Relaxed crystal structures

Ca2Os2I (P63/mmc), relaxed in r2SCAN+rVV10:
{"group": "P6_3/mmc", "cell": {"a": 4.127, "c": 17.848}, "sites": [["Ca", "4e", 0, 0, 0.1179], ["Os", "4f", "1/3", "2/3", 0.508], ["I", "2c", "1/3", "2/3", 0.25]]}

La2Os2I (P63/mmc), relaxed in r2SCAN+rVV10:
{"group": "P6_3/mmc", "cell": {"a": 4.289, "c": 18.001}, "sites": [["La", "4e", 0, 0, 0.1096], ["Os", "4f", "1/3", "2/3", 0.5], ["I", "2c", "1/3", "2/3", 0.25]]}

Lu2Ni2I (P63/mmc), relaxed in r2SCAN+rVV10:
{"group": "P6_3/mmc", "cell": {"a": 3.929, "c": 16.225}, "sites": [["Lu", "4e", 0, 0, 0.1022], ["Ni", "4f", "1/3", "2/3", 0.5034], ["I", "2c", "1/3", "2/3", 0.25]]}

MgAl4 (P63/mmc), relaxed in r2SCAN+rVV10:
{"group": "P6_3/mmc", "cell": {"a": 2.891, "c": 23.49}, "sites": [["Al", "4e", 0, 0, 0.1443], ["Al", "4f", "1/3", "2/3", 0.5478], ["Mg", "2c", "1/3", "2/3", 0.25]]}

AgAl4 (P63/mmc), relaxed in r2SCAN+rVV10:
{"group": "P6_3/mmc", "cell": {"a": 2.857, "c": 22.737}, "sites": [["Al", "4e", 0, 0, 0.1501], ["Al", "4f", "1/3", "2/3", 0.55], ["Ag", "2c", "1/3", "2/3", 0.25]]}

Pt2Ag3 (P63/mmc), relaxed in r2SCAN+rVV10:
{"group": "P6_3/mmc", "cell": {"a": 2.794, "c": 23.611}, "sites": [["Ag", "4e", 0, 0, 0.1483], ["Pt", "4f", "1/3", "2/3", 0.5493], ["Ag", "2c", "1/3", "2/3", 0.25]]}

Ca2Si2I (P63/mmc), relaxed in r2SCAN+rVV10:
{"group": "P6_3/mmc", "cell": {"a": 4.123, "c": 16.96}, "sites": [["Ca", "4e", 0, 0, 0.1164], ["Si", "4f", "1/3", "2/3", 0.5132], ["I", "2c", "1/3", "2/3", 0.25]]}

Ca2Zn2I (P63/mmc), relaxed in r2SCAN+rVV10:
{"group": "P6_3/mmc", "cell": {"a": 4.286, "c": 17.053}, "sites": [["Ca", "4e", 0, 0, 0.1125], ["Zn", "4f", "1/3", "2/3", 0.5021], ["I", "2c", "1/3", "2/3", 0.25]]}

Ca2Ga2I (P63/mmc), relaxed in r2SCAN:
{"group": "P6_3/mmc", "cell": {"a": 4.285, "c": 17.115}, "sites": [["Ca", "4e", 0, 0, 0.1156], ["Ga", "4f", "1/3", "2/3", 0.5115], ["I", "2c", "1/3", "2/3", 0.25]]}

Ca2Cu2I (P63/mmc), relaxed in r2SCAN:
{"group": "P6_3/mmc", "cell": {"a": 4.176, "c": 17.094}, "sites": [["Ca", "4e", 0, 0, 0.1078], ["Cu", "4f", "1/3", "2/3", 0.5015], ["I", "2c", "1/3", "2/3", 0.25]]}

Ca2Zn2Br (P63/mmc), relaxed in r2SCAN+rVV10:
{"group": "P6_3/mmc", "cell": {"a": 4.219, "c": 16.437}, "sites": [["Ca", "4e", 0, 0, 0.1185], ["Zn", "4f", "1/3", "2/3", 0.5027], ["Br", "2c", "1/3", "2/3", 0.25]]}

Ca2Cu2Cl (P63/mmc), relaxed in r2SCAN+rVV10:
{"group": "P6_3/mmc", "cell": {"a": 4.047, "c": 15.829}, "sites": [["Ca", "4e", 0, 0, 0.1189], ["Cu", "4f", "1/3", "2/3", 0.5029], ["Cl", "2c", "1/3", "2/3", 0.25]]}

Ca2Zn2Br (R-3m), relaxed in r2SCAN+rVV10:
{"group": "R-3m", "cell": {"a": 4.222, "c": 24.395}, "sites": [["Ca", "6c", 0, 0, 0.42], ["Zn", "6c", 0, 0, 0.1687], ["Br", "3a", 0, 0, 0]]}

Ca2Cu2Br (P63/mmc), relaxed in r2SCAN+rVV10:
{"group": "P6_3/mmc", "cell": {"a": 4.086, "c": 16.277}, "sites": [["Ca", "4e", 0, 0, 0.1147], ["Cu", "4f", "1/3", "2/3", 0.5023], ["Br", "2c", "1/3", "2/3", 0.25]]}
